Relaxed structures from a DFT study of As substituting for Si at the coincidence interface of tetragonal MoSi2(110) with Ta-terminated WC-type TaN(0001)

They can include metastable forms and reference structures, such as a clean host or a free molecule. Learned potentials proposed many of the starting structures, and made any amorphous part.

A periodic cell (AsMo24N27Si47Ta36), relaxed in r2SCAN with the first 30 atoms held:
135
Lattice="9.0347 0 0 4.4959 7.8367 0 -0.1181 0.2051 24.6637" pbc="T T T"
Si 6.396 1.415 0.064
Si 6.456 6.654 0.063
N 3.025 5.264 20.648
N 9.002 5.301 20.585
N 1.533 2.676 20.651
N 4.552 2.669 20.668
N 7.564 2.652 20.658
N 6.036 5.262 20.691
N 4.522 7.891 20.704
N 7.547 7.896 20.689
N 10.575 7.888 20.663
Ta 10.449 4.485 22.004
Ta 9.118 1.787 22.111
Ta 3.07 1.867 22.112
Ta 4.491 4.326 22.139
Ta 7.537 4.374 22.051
Ta 9.072 7.039 22.062
Ta 12.073 6.965 22.113
Ta 6.097 1.79 22.206
Ta 6.049 6.993 22.217
Si 8.618 5.545 24.273
Si 1.763 1.58 24.407
Si 4.114 2.877 24.397
Si 8.509 3.006 24.384
Si 4.082 5.661 24.409
Si 10.723 6.897 24.375
Mo 4.014 0.326 24.519
Mo 8.524 0.362 24.508
Mo 10.94 4.186 24.495
Mo 6.291 4.3 24.497
Si 9.831 3.406 2.025
Si 3.03 4.701 2.048
Si 0.769 0.793 2.069
Si 5.266 0.773 2.137
Mo 3.039 2.087 2.084
Mo 7.563 2.113 2.088
Si 5.293 3.413 2.069
Si 7.551 4.709 2.059
Mo 5.271 6.016 2.102
Mo 9.81 6.005 2.058
Si 7.563 7.332 2.139
Si 12.054 7.323 2.072
Mo 8.685 0.144 4.345
Si 1.92 1.461 4.335
Si 4.144 2.747 4.334
Si 8.677 2.751 4.349
Mo 6.419 4.06 4.34
Mo 10.935 4.061 4.338
Si 8.689 5.366 4.325
Si 10.915 6.657 4.324
Mo 4.171 0.136 4.357
Si 6.443 1.459 4.354
Si 4.161 5.369 4.356
Si 6.393 6.662 4.355
Si 0.778 0.795 6.596
Si 5.277 0.79 6.622
Mo 3.035 2.102 6.614
Mo 7.555 2.097 6.609
Si 5.296 3.412 6.589
Si 9.824 3.413 6.61
Si 3.011 4.701 6.61
Si 7.527 4.703 6.592
Mo 5.283 6.025 6.613
Mo 9.793 6.021 6.587
Si 7.546 7.339 6.618
Si 12.076 7.338 6.594
Si 8.69 5.386 8.81
Si 10.888 6.655 8.785
Mo 8.698 0.14 8.881
Mo 4.17 0.156 8.886
Si 1.921 1.469 8.917
Si 6.414 1.464 8.863
Si 8.676 2.745 8.883
Si 4.155 2.762 8.897
Mo 6.411 4.056 8.85
Mo 10.926 4.077 8.866
Si 4.17 5.356 8.867
Si 6.409 6.683 8.893
Si 7.554 4.769 10.893
As 12.016 7.332 10.975
Mo 7.543 2.067 11.1
Mo 3.029 2.243 11.116
Mo 5.314 5.996 11.122
Mo 9.758 5.995 11.104
Si 0.881 0.766 11.248
Si 5.403 3.405 11.216
Si 9.718 3.429 11.225
Si 2.993 4.756 11.206
Si 5.194 0.753 11.255
Si 7.547 7.366 11.388
Ta 7.532 4.431 13.407
Ta 6.02 1.839 13.517
Ta 9.081 1.85 13.52
Ta 4.443 4.405 13.487
Ta 10.639 4.394 13.512
Ta 12.081 7.053 13.478
Ta 3.05 1.648 13.612
Ta 5.993 7.017 13.588
Ta 9.083 7.027 13.569
N 7.55 2.657 14.927
N 6.025 5.277 14.941
N 9.06 5.278 14.939
N 1.545 2.656 14.977
N 4.525 2.665 14.979
N 3.036 5.292 14.965
N 7.534 7.834 15.041
N 4.518 7.901 14.982
N 10.566 7.906 14.975
Ta 7.546 4.402 16.349
Ta 3.037 1.785 16.412
Ta 6.047 1.796 16.385
Ta 9.062 1.797 16.383
Ta 4.537 4.402 16.375
Ta 10.558 4.404 16.365
Ta 6.032 7.009 16.413
Ta 9.048 7.01 16.397
Ta 12.059 7.024 16.382
N 1.528 2.662 17.814
N 4.548 2.663 17.828
N 7.549 2.662 17.807
N 3.031 5.279 17.805
N 6.037 5.273 17.815
N 9.044 5.27 17.792
N 4.527 7.887 17.828
N 7.531 7.885 17.837
N 10.557 7.895 17.819
Ta 9.065 1.792 19.249
Ta 7.539 4.406 19.219
Ta 10.552 4.408 19.215
Ta 9.041 7.024 19.234
Ta 12.061 7.014 19.25
Ta 3.037 1.792 19.263
Ta 6.057 1.791 19.265
Ta 4.535 4.406 19.255
Ta 6.033 7.017 19.282

A periodic cell (AsMo24N27Si47Ta36), relaxed in r2SCAN with the first 30 atoms held:
135
Lattice="9.0347 0 0 4.4959 7.8367 0 -0.1181 0.2051 24.6637" pbc="T T T"
Si 6.396 1.415 0.064
Si 6.456 6.654 0.063
N 3.025 5.264 20.648
N 9.002 5.301 20.585
N 1.533 2.676 20.651
N 4.552 2.669 20.668
N 7.564 2.652 20.658
N 6.036 5.262 20.691
N 4.522 7.891 20.704
N 7.547 7.896 20.689
N 10.575 7.888 20.663
Ta 10.449 4.485 22.004
Ta 9.118 1.787 22.111
Ta 3.07 1.867 22.112
Ta 4.491 4.326 22.139
Ta 7.537 4.374 22.051
Ta 9.072 7.039 22.062
Ta 12.073 6.965 22.113
Ta 6.097 1.79 22.206
Ta 6.049 6.993 22.217
Si 8.618 5.545 24.273
Si 1.763 1.58 24.407
Si 4.114 2.877 24.397
Si 8.509 3.006 24.384
Si 4.082 5.661 24.409
Si 10.723 6.897 24.375
Mo 4.014 0.326 24.519
Mo 8.524 0.362 24.508
Mo 10.94 4.186 24.495
Mo 6.291 4.3 24.497
Si 9.837 3.407 2.025
Si 3.037 4.701 2.048
Si 0.776 0.794 2.068
Si 5.272 0.773 2.137
Mo 3.046 2.088 2.084
Mo 7.569 2.114 2.087
Si 5.299 3.414 2.07
Si 7.557 4.71 2.059
Mo 5.277 6.016 2.102
Mo 9.816 6.005 2.058
Si 7.569 7.333 2.139
Si 12.06 7.324 2.072
Mo 8.697 0.145 4.343
Si 1.932 1.463 4.333
Si 4.156 2.748 4.336
Si 8.689 2.753 4.349
Mo 6.431 4.061 4.341
Mo 10.947 4.062 4.337
Si 8.702 5.368 4.327
Si 10.928 6.659 4.321
Mo 4.183 0.137 4.357
Si 6.454 1.46 4.353
Si 4.172 5.371 4.355
Si 6.405 6.663 4.356
Si 0.792 0.797 6.594
Si 5.296 0.793 6.622
Mo 3.053 2.104 6.612
Mo 7.567 2.104 6.607
Si 5.312 3.413 6.593
Si 9.843 3.416 6.611
Si 3.03 4.704 6.607
Si 7.542 4.704 6.59
Mo 5.302 6.021 6.612
Mo 9.817 6.028 6.585
Si 7.565 7.343 6.619
Si 12.091 7.34 6.594
Si 8.72 5.399 8.783
Si 10.922 6.661 8.809
Mo 8.723 0.148 8.859
Mo 4.187 0.158 8.886
Si 1.941 1.469 8.923
Si 6.445 1.454 8.877
Si 8.701 2.739 8.866
Si 4.173 2.764 8.889
Mo 6.439 4.059 8.874
Mo 10.945 4.076 8.862
Si 4.185 5.369 8.881
Si 6.425 6.695 8.879
Si 12.04 7.32 10.89
As 7.58 4.763 10.994
Mo 7.568 2.058 11.109
Mo 3.059 2.243 11.117
Mo 5.326 6.003 11.115
Mo 9.812 6.009 11.084
Si 5.315 0.692 11.247
Si 5.343 3.36 11.191
Si 9.818 3.382 11.185
Si 3.012 4.822 11.23
Si 0.805 0.721 11.257
Si 7.557 7.473 11.377
Ta 12.072 7.052 13.416
Ta 5.992 1.834 13.512
Ta 9.059 1.851 13.526
Ta 4.433 4.397 13.486
Ta 7.496 4.413 13.479
Ta 10.627 4.388 13.506
Ta 3.03 1.652 13.618
Ta 5.989 7.013 13.586
Ta 9.07 7.019 13.559
N 7.539 2.654 14.944
N 9.038 5.27 14.947
N 1.53 2.655 14.978
N 4.509 2.661 14.981
N 3.025 5.281 14.956
N 6.016 5.272 14.956
N 7.523 7.832 15.039
N 4.51 7.9 14.973
N 10.547 7.905 14.96
Ta 3.027 1.782 16.413
Ta 6.037 1.792 16.384
Ta 9.053 1.792 16.385
Ta 4.526 4.399 16.376
Ta 7.537 4.398 16.369
Ta 10.548 4.402 16.365
Ta 6.022 7.007 16.413
Ta 9.04 7.006 16.394
Ta 12.05 7.021 16.364
N 1.521 2.66 17.815
N 4.541 2.661 17.828
N 7.542 2.657 17.813
N 3.024 5.28 17.8
N 6.028 5.273 17.821
N 9.04 5.27 17.796
N 4.518 7.883 17.824
N 7.525 7.882 17.837
N 10.553 7.891 17.814
Ta 9.061 1.79 19.25
Ta 7.535 4.405 19.224
Ta 10.549 4.407 19.215
Ta 9.038 7.023 19.233
Ta 12.057 7.013 19.245
Ta 3.034 1.791 19.263
Ta 6.053 1.789 19.264
Ta 4.532 4.406 19.255
Ta 6.029 7.016 19.282

A periodic cell (AsMo24N27Si47Ta36), relaxed in r2SCAN with the first 30 atoms held:
135
Lattice="9.0347 0 0 4.4959 7.8367 0 -0.1181 0.2051 24.6637" pbc="T T T"
Si 6.396 1.415 0.064
Si 6.456 6.654 0.063
N 3.025 5.264 20.648
N 9.002 5.301 20.585
N 1.533 2.676 20.651
N 4.552 2.669 20.668
N 7.564 2.652 20.658
N 6.036 5.262 20.691
N 4.522 7.891 20.704
N 7.547 7.896 20.689
N 10.575 7.888 20.663
Ta 10.449 4.485 22.004
Ta 9.118 1.787 22.111
Ta 3.07 1.867 22.112
Ta 4.491 4.326 22.139
Ta 7.537 4.374 22.051
Ta 9.072 7.039 22.062
Ta 12.073 6.965 22.113
Ta 6.097 1.79 22.206
Ta 6.049 6.993 22.217
Si 8.618 5.545 24.273
Si 1.763 1.58 24.407
Si 4.114 2.877 24.397
Si 8.509 3.006 24.384
Si 4.082 5.661 24.409
Si 10.723 6.897 24.375
Mo 4.014 0.326 24.519
Mo 8.524 0.362 24.508
Mo 10.94 4.186 24.495
Mo 6.291 4.3 24.497
Si 9.832 3.407 2.025
Si 3.032 4.702 2.048
Si 0.77 0.794 2.069
Si 5.267 0.774 2.138
Mo 3.041 2.089 2.085
Mo 7.564 2.115 2.088
Si 5.295 3.414 2.07
Si 7.552 4.71 2.06
Mo 5.272 6.017 2.102
Mo 9.812 6.006 2.059
Si 7.565 7.334 2.139
Si 12.056 7.324 2.073
Mo 8.687 0.146 4.344
Si 1.922 1.464 4.335
Si 4.146 2.749 4.336
Mo 6.422 4.063 4.341
Mo 10.936 4.064 4.339
Si 8.692 5.369 4.329
Si 10.917 6.66 4.325
Mo 4.174 0.139 4.358
Si 6.445 1.461 4.355
Si 8.679 2.754 4.35
Si 4.163 5.372 4.355
Si 6.396 6.666 4.352
Si 0.779 0.799 6.598
Si 5.28 0.794 6.625
Mo 3.04 2.104 6.612
Mo 7.555 2.103 6.612
Si 5.3 3.414 6.591
Si 9.826 3.415 6.615
Si 3.011 4.703 6.602
Si 7.531 4.708 6.593
Mo 5.289 6.027 6.607
Mo 9.798 6.03 6.595
Si 7.551 7.345 6.622
Si 12.076 7.343 6.595
Si 4.183 5.378 8.819
Si 8.697 5.391 8.814
Si 10.898 6.669 8.815
Mo 8.709 0.143 8.871
Mo 4.166 0.164 8.897
Si 1.921 1.477 8.926
Si 6.425 1.456 8.875
Si 4.159 2.763 8.893
Si 8.677 2.752 8.882
Mo 6.412 4.062 8.859
Mo 10.925 4.076 8.851
Si 6.417 6.69 8.896
Si 7.552 4.797 10.906
Si 12.003 7.389 10.909
Mo 7.543 2.064 11.104
Mo 3.029 2.259 11.117
Mo 5.312 6.001 11.127
Mo 9.783 6.002 11.096
Si 5.439 3.386 11.231
Si 9.675 3.401 11.239
Si 0.808 0.731 11.252
Si 5.251 0.721 11.255
As 2.996 4.821 11.255
Si 7.542 7.408 11.378
Ta 7.522 4.421 13.419
Ta 12.075 7.086 13.436
Ta 6.011 1.834 13.524
Ta 9.071 1.842 13.531
Ta 4.447 4.4 13.499
Ta 10.63 4.385 13.521
Ta 3.043 1.644 13.608
Ta 5.992 7.016 13.582
Ta 9.077 7.023 13.564
N 7.547 2.655 14.934
N 6.019 5.273 14.942
N 9.057 5.271 14.939
N 1.538 2.654 14.979
N 4.522 2.663 14.981
N 3.032 5.286 14.966
N 7.532 7.831 15.039
N 4.517 7.902 14.978
N 10.555 7.908 14.968
Ta 3.034 1.783 16.412
Ta 6.044 1.795 16.387
Ta 9.059 1.794 16.386
Ta 4.532 4.401 16.377
Ta 7.543 4.4 16.352
Ta 10.556 4.403 16.367
Ta 6.029 7.007 16.412
Ta 9.045 7.007 16.395
Ta 12.056 7.022 16.371
N 1.526 2.66 17.815
N 4.546 2.662 17.829
N 7.547 2.661 17.809
N 3.029 5.28 17.802
N 6.035 5.273 17.816
N 9.042 5.27 17.792
N 4.523 7.884 17.825
N 7.529 7.883 17.836
N 10.556 7.892 17.816
Ta 9.064 1.791 19.25
Ta 7.538 4.406 19.22
Ta 10.551 4.408 19.216
Ta 9.04 7.023 19.233
Ta 12.06 7.014 19.247
Ta 3.036 1.791 19.263
Ta 6.056 1.79 19.265
Ta 4.534 4.406 19.255
Ta 6.032 7.017 19.282

A periodic cell (AsMo24N27Si47Ta36), relaxed in r2SCAN with the first 30 atoms held:
135
Lattice="9.0347 0 0 4.4959 7.8367 0 -0.1181 0.2051 24.6637" pbc="T T T"
Si 6.396 1.415 0.064
Si 6.456 6.654 0.063
N 3.025 5.264 20.648
N 9.002 5.301 20.585
N 1.533 2.676 20.651
N 4.552 2.669 20.668
N 7.564 2.652 20.658
N 6.036 5.262 20.691
N 4.522 7.891 20.704
N 7.547 7.896 20.689
N 10.575 7.888 20.663
Ta 10.449 4.485 22.004
Ta 9.118 1.787 22.111
Ta 3.07 1.867 22.112
Ta 4.491 4.326 22.139
Ta 7.537 4.374 22.051
Ta 9.072 7.039 22.062
Ta 12.073 6.965 22.113
Ta 6.097 1.79 22.206
Ta 6.049 6.993 22.217
Si 8.618 5.545 24.273
Si 1.763 1.58 24.407
Si 4.114 2.877 24.397
Si 8.509 3.006 24.384
Si 4.082 5.661 24.409
Si 10.723 6.897 24.375
Mo 4.014 0.326 24.519
Mo 8.524 0.362 24.508
Mo 10.94 4.186 24.495
Mo 6.291 4.3 24.497
Si 9.837 3.408 2.025
Si 3.038 4.703 2.048
Si 0.776 0.795 2.068
Si 5.272 0.775 2.137
Mo 3.047 2.09 2.084
Mo 7.57 2.116 2.086
Si 5.3 3.416 2.07
Si 7.558 4.712 2.06
Mo 5.278 6.018 2.102
Mo 9.817 6.007 2.058
Si 7.57 7.334 2.139
Si 12.061 7.325 2.074
Mo 8.698 0.148 4.343
Si 1.934 1.466 4.334
Si 6.454 1.462 4.35
Si 4.158 2.751 4.336
Si 8.691 2.756 4.348
Mo 6.432 4.064 4.34
Mo 10.949 4.066 4.338
Si 8.703 5.371 4.329
Si 10.929 6.662 4.325
Mo 4.184 0.14 4.357
Si 4.175 5.374 4.357
Si 6.407 6.666 4.357
Si 0.796 0.8 6.595
Si 5.297 0.798 6.624
Mo 3.056 2.109 6.611
Mo 7.569 2.106 6.602
Si 5.316 3.419 6.594
Si 9.848 3.422 6.605
Si 3.035 4.71 6.608
Si 7.546 4.712 6.592
Mo 5.305 6.029 6.614
Mo 9.816 6.032 6.593
Si 7.567 7.348 6.622
Si 12.092 7.345 6.596
Si 8.683 2.745 8.821
Si 8.71 5.4 8.814
Si 10.922 6.668 8.812
Mo 4.19 0.171 8.891
Mo 8.728 0.159 8.867
Si 1.949 1.473 8.923
Si 6.44 1.462 8.88
Si 4.178 2.774 8.895
Mo 6.439 4.062 8.862
Mo 10.952 4.084 8.854
Si 4.188 5.377 8.88
Si 6.434 6.693 8.891
Si 7.543 4.835 10.925
Si 12.03 7.349 10.896
Mo 7.566 2.067 11.111
Mo 3.064 2.27 11.118
Mo 5.33 6.011 11.12
Mo 9.799 6.014 11.084
Si 5.298 0.716 11.248
Si 5.422 3.41 11.22
As 9.766 3.431 11.229
Si 3.059 4.863 11.227
Si 0.824 0.694 11.275
Si 7.567 7.428 11.377
Ta 7.494 4.425 13.438
Ta 12.073 7.044 13.423
Ta 6.001 1.832 13.514
Ta 9.05 1.829 13.54
Ta 4.43 4.399 13.492
Ta 10.635 4.386 13.514
Ta 3.033 1.637 13.607
Ta 5.988 7.012 13.593
Ta 9.077 7.016 13.561
N 7.533 2.648 14.939
N 6.012 5.269 14.949
N 9.043 5.27 14.945
N 1.532 2.648 14.98
N 4.511 2.656 14.977
N 3.025 5.279 14.962
N 7.526 7.827 15.041
N 4.508 7.896 14.979
N 10.549 7.902 14.963
Ta 3.027 1.779 16.411
Ta 6.037 1.79 16.385
Ta 9.053 1.79 16.387
Ta 4.527 4.396 16.376
Ta 7.537 4.396 16.357
Ta 10.548 4.399 16.365
Ta 6.023 7.004 16.415
Ta 9.04 7.003 16.395
Ta 12.05 7.018 16.368
N 1.522 2.658 17.816
N 4.541 2.659 17.828
N 7.542 2.657 17.811
N 3.024 5.278 17.802
N 6.03 5.27 17.818
N 9.039 5.267 17.794
N 4.518 7.882 17.826
N 7.525 7.88 17.837
N 10.553 7.889 17.815
Ta 7.536 4.404 19.221
Ta 10.549 4.406 19.215
Ta 9.038 7.022 19.233
Ta 12.057 7.012 19.246
Ta 3.034 1.79 19.263
Ta 6.053 1.789 19.264
Ta 9.062 1.789 19.25
Ta 4.532 4.405 19.255
Ta 6.029 7.015 19.283

A periodic cell (AsMo24N27Si47Ta36), relaxed in r2SCAN with the first 30 atoms held:
135
Lattice="9.0347 0 0 4.4959 7.8367 0 -0.1181 0.2051 24.6637" pbc="T T T"
Si 6.396 1.415 0.064
Si 6.456 6.654 0.063
N 3.025 5.264 20.648
N 9.002 5.301 20.585
N 1.533 2.676 20.651
N 4.552 2.669 20.668
N 7.564 2.652 20.658
N 6.036 5.262 20.691
N 4.522 7.891 20.704
N 7.547 7.896 20.689
N 10.575 7.888 20.663
Ta 10.449 4.485 22.004
Ta 9.118 1.787 22.111
Ta 3.07 1.867 22.112
Ta 4.491 4.326 22.139
Ta 7.537 4.374 22.051
Ta 9.072 7.039 22.062
Ta 12.073 6.965 22.113
Ta 6.097 1.79 22.206
Ta 6.049 6.993 22.217
Si 8.618 5.545 24.273
Si 1.763 1.58 24.407
Si 4.114 2.877 24.397
Si 8.509 3.006 24.384
Si 4.082 5.661 24.409
Si 10.723 6.897 24.375
Mo 4.014 0.326 24.519
Mo 8.524 0.362 24.508
Mo 10.94 4.186 24.495
Mo 6.291 4.3 24.497
Si 9.835 3.405 2.024
Si 3.034 4.7 2.047
Si 0.773 0.792 2.067
Si 5.27 0.772 2.136
Mo 3.044 2.086 2.086
Mo 7.566 2.113 2.088
Si 5.298 3.413 2.068
Si 7.555 4.708 2.058
Mo 5.275 6.014 2.103
Mo 9.814 6.004 2.061
Si 7.567 7.331 2.138
Si 12.056 7.321 2.068
Mo 8.689 0.14 4.339
Si 1.931 1.462 4.329
Si 4.154 2.746 4.332
Si 8.684 2.75 4.348
Mo 6.427 4.059 4.343
Mo 10.944 4.059 4.34
Si 8.698 5.365 4.328
Si 10.922 6.655 4.325
Mo 4.178 0.136 4.359
Si 6.449 1.456 4.353
Si 4.167 5.367 4.355
Si 6.4 6.659 4.354
Si 0.77 0.783 6.546
Si 5.288 0.789 6.626
Mo 3.044 2.099 6.616
Mo 7.566 2.097 6.61
Si 5.307 3.41 6.59
Si 9.831 3.419 6.608
Si 3.023 4.698 6.613
Si 7.539 4.701 6.593
Mo 5.296 6.021 6.614
Mo 9.808 6.022 6.594
Si 7.563 7.331 6.614
Si 12.082 7.333 6.602
Si 8.713 5.39 8.822
Si 10.913 6.657 8.817
Mo 8.709 0.137 8.861
Mo 4.182 0.158 8.884
Si 6.444 1.435 8.882
As 1.933 1.466 8.94
Si 4.218 2.789 8.909
Si 8.646 2.776 8.889
Mo 6.428 4.053 8.856
Mo 10.941 4.07 8.865
Si 4.169 5.375 8.888
Si 6.432 6.624 8.892
Si 7.568 4.767 10.909
Si 12.025 7.313 10.891
Mo 7.56 2.049 11.113
Mo 3.055 2.253 11.113
Mo 5.327 5.995 11.123
Mo 9.782 5.997 11.099
Si 5.411 3.4 11.228
Si 9.735 3.421 11.245
Si 3.005 4.817 11.237
Si 0.779 0.69 11.345
Si 5.283 0.699 11.259
Si 7.551 7.399 11.402
Ta 7.522 4.431 13.418
Ta 12.082 7.064 13.42
Ta 6.001 1.836 13.517
Ta 9.062 1.858 13.545
Ta 4.437 4.403 13.492
Ta 10.638 4.396 13.519
Ta 3.032 1.647 13.611
Ta 5.989 7.01 13.601
Ta 9.08 7.029 13.57
N 7.54 2.658 14.936
N 6.021 5.274 14.949
N 9.055 5.279 14.943
N 1.537 2.659 14.983
N 4.515 2.664 14.979
N 3.033 5.287 14.962
N 7.529 7.834 15.043
N 4.515 7.904 14.98
N 10.555 7.911 14.965
Ta 3.032 1.785 16.413
Ta 6.042 1.797 16.385
Ta 9.057 1.797 16.39
Ta 4.532 4.402 16.377
Ta 7.542 4.402 16.353
Ta 10.554 4.406 16.367
Ta 6.028 7.009 16.417
Ta 9.045 7.01 16.397
Ta 12.055 7.025 16.368
N 1.525 2.663 17.817
N 4.545 2.663 17.829
N 7.545 2.663 17.81
N 3.028 5.282 17.802
N 6.034 5.273 17.818
N 9.041 5.271 17.794
N 4.521 7.886 17.826
N 7.529 7.885 17.838
N 10.556 7.894 17.815
Ta 7.537 4.407 19.221
Ta 10.551 4.409 19.216
Ta 9.04 7.024 19.234
Ta 12.059 7.015 19.247
Ta 3.036 1.792 19.264
Ta 6.055 1.791 19.264
Ta 9.063 1.792 19.251
Ta 4.534 4.407 19.255
Ta 6.031 7.017 19.283

A periodic cell (AsMo24N27Si47Ta36), relaxed in r2SCAN with the first 30 atoms held:
135
Lattice="9.0347 0 0 4.4959 7.8367 0 -0.1181 0.2051 24.6637" pbc="T T T"
Si 6.396 1.415 0.064
Si 6.456 6.654 0.063
N 3.025 5.264 20.648
N 9.002 5.301 20.585
N 1.533 2.676 20.651
N 4.552 2.669 20.668
N 7.564 2.652 20.658
N 6.036 5.262 20.691
N 4.522 7.891 20.704
N 7.547 7.896 20.689
N 10.575 7.888 20.663
Ta 10.449 4.485 22.004
Ta 9.118 1.787 22.111
Ta 3.07 1.867 22.112
Ta 4.491 4.326 22.139
Ta 7.537 4.374 22.051
Ta 9.072 7.039 22.062
Ta 12.073 6.965 22.113
Ta 6.097 1.79 22.206
Ta 6.049 6.993 22.217
Si 8.618 5.545 24.273
Si 1.763 1.58 24.407
Si 4.114 2.877 24.397
Si 8.509 3.006 24.384
Si 4.082 5.661 24.409
Si 10.723 6.897 24.375
Mo 4.014 0.326 24.519
Mo 8.524 0.362 24.508
Mo 10.94 4.186 24.495
Mo 6.291 4.3 24.497
Si 9.833 3.405 2.024
Si 3.032 4.7 2.047
Si 0.77 0.792 2.067
Si 5.267 0.772 2.136
Mo 3.041 2.086 2.087
Mo 7.565 2.113 2.089
Si 5.295 3.413 2.068
Si 7.555 4.71 2.054
Mo 5.273 6.015 2.103
Mo 9.813 6.004 2.061
Si 7.565 7.332 2.138
Si 12.056 7.323 2.072
Mo 8.687 0.142 4.348
Si 1.921 1.459 4.332
Si 4.144 2.743 4.331
Si 8.681 2.751 4.349
Mo 6.426 4.061 4.336
Mo 10.939 4.058 4.341
Si 8.694 5.366 4.328
Si 10.918 6.656 4.324
Mo 4.173 0.135 4.36
Si 6.448 1.457 4.352
Si 4.164 5.37 4.354
Si 6.397 6.661 4.356
Si 5.318 3.42 6.541
Si 0.781 0.793 6.597
Si 5.287 0.781 6.618
Mo 3.043 2.101 6.617
Mo 7.555 2.097 6.612
Si 9.831 3.41 6.615
Si 3.011 4.708 6.605
Si 7.535 4.703 6.599
Mo 5.288 6.017 6.615
Mo 9.799 6.022 6.596
Si 7.551 7.34 6.623
Si 12.078 7.335 6.596
Si 8.694 5.38 8.816
Si 10.891 6.649 8.823
Mo 8.706 0.14 8.868
Mo 4.168 0.159 8.891
Si 1.876 1.439 8.943
Si 6.471 1.412 8.88
As 4.164 2.762 8.914
Si 8.674 2.756 8.888
Mo 6.425 4.055 8.854
Mo 10.933 4.068 8.863
Si 4.16 5.418 8.885
Si 6.424 6.668 8.897
Si 7.566 4.769 10.897
Si 12.019 7.316 10.902
Mo 7.548 2.048 11.11
Mo 3.016 2.25 11.123
Mo 5.314 5.989 11.124
Mo 9.768 5.994 11.098
Si 9.733 3.414 11.23
Si 0.804 0.722 11.265
Si 5.281 0.693 11.285
Si 5.461 3.423 11.309
Si 2.989 4.823 11.251
Si 7.552 7.395 11.381
Ta 7.524 4.43 13.412
Ta 12.074 7.057 13.426
Ta 6.012 1.832 13.532
Ta 9.077 1.848 13.525
Ta 4.434 4.412 13.505
Ta 10.633 4.393 13.52
Ta 3.047 1.649 13.616
Ta 5.992 7.023 13.585
Ta 9.077 7.026 13.571
N 7.548 2.657 14.931
N 6.021 5.279 14.944
N 9.054 5.277 14.943
N 1.542 2.657 14.979
N 4.522 2.667 14.983
N 3.028 5.288 14.967
N 7.532 7.832 15.043
N 4.517 7.904 14.975
N 10.556 7.908 14.969
Ta 3.033 1.785 16.414
Ta 6.044 1.796 16.388
Ta 9.059 1.796 16.384
Ta 4.533 4.403 16.379
Ta 7.543 4.402 16.351
Ta 10.554 4.405 16.368
Ta 6.028 7.009 16.413
Ta 9.045 7.009 16.398
Ta 12.056 7.025 16.369
N 1.525 2.662 17.816
N 4.546 2.663 17.83
N 7.547 2.663 17.809
N 3.029 5.282 17.803
N 6.035 5.274 17.817
N 9.041 5.271 17.793
N 4.522 7.886 17.825
N 7.529 7.884 17.838
N 10.557 7.893 17.817
Ta 9.064 1.792 19.249
Ta 7.538 4.407 19.22
Ta 10.551 4.409 19.216
Ta 9.04 7.024 19.234
Ta 12.06 7.015 19.247
Ta 3.036 1.792 19.264
Ta 6.056 1.791 19.265
Ta 4.534 4.407 19.256
Ta 6.031 7.018 19.282
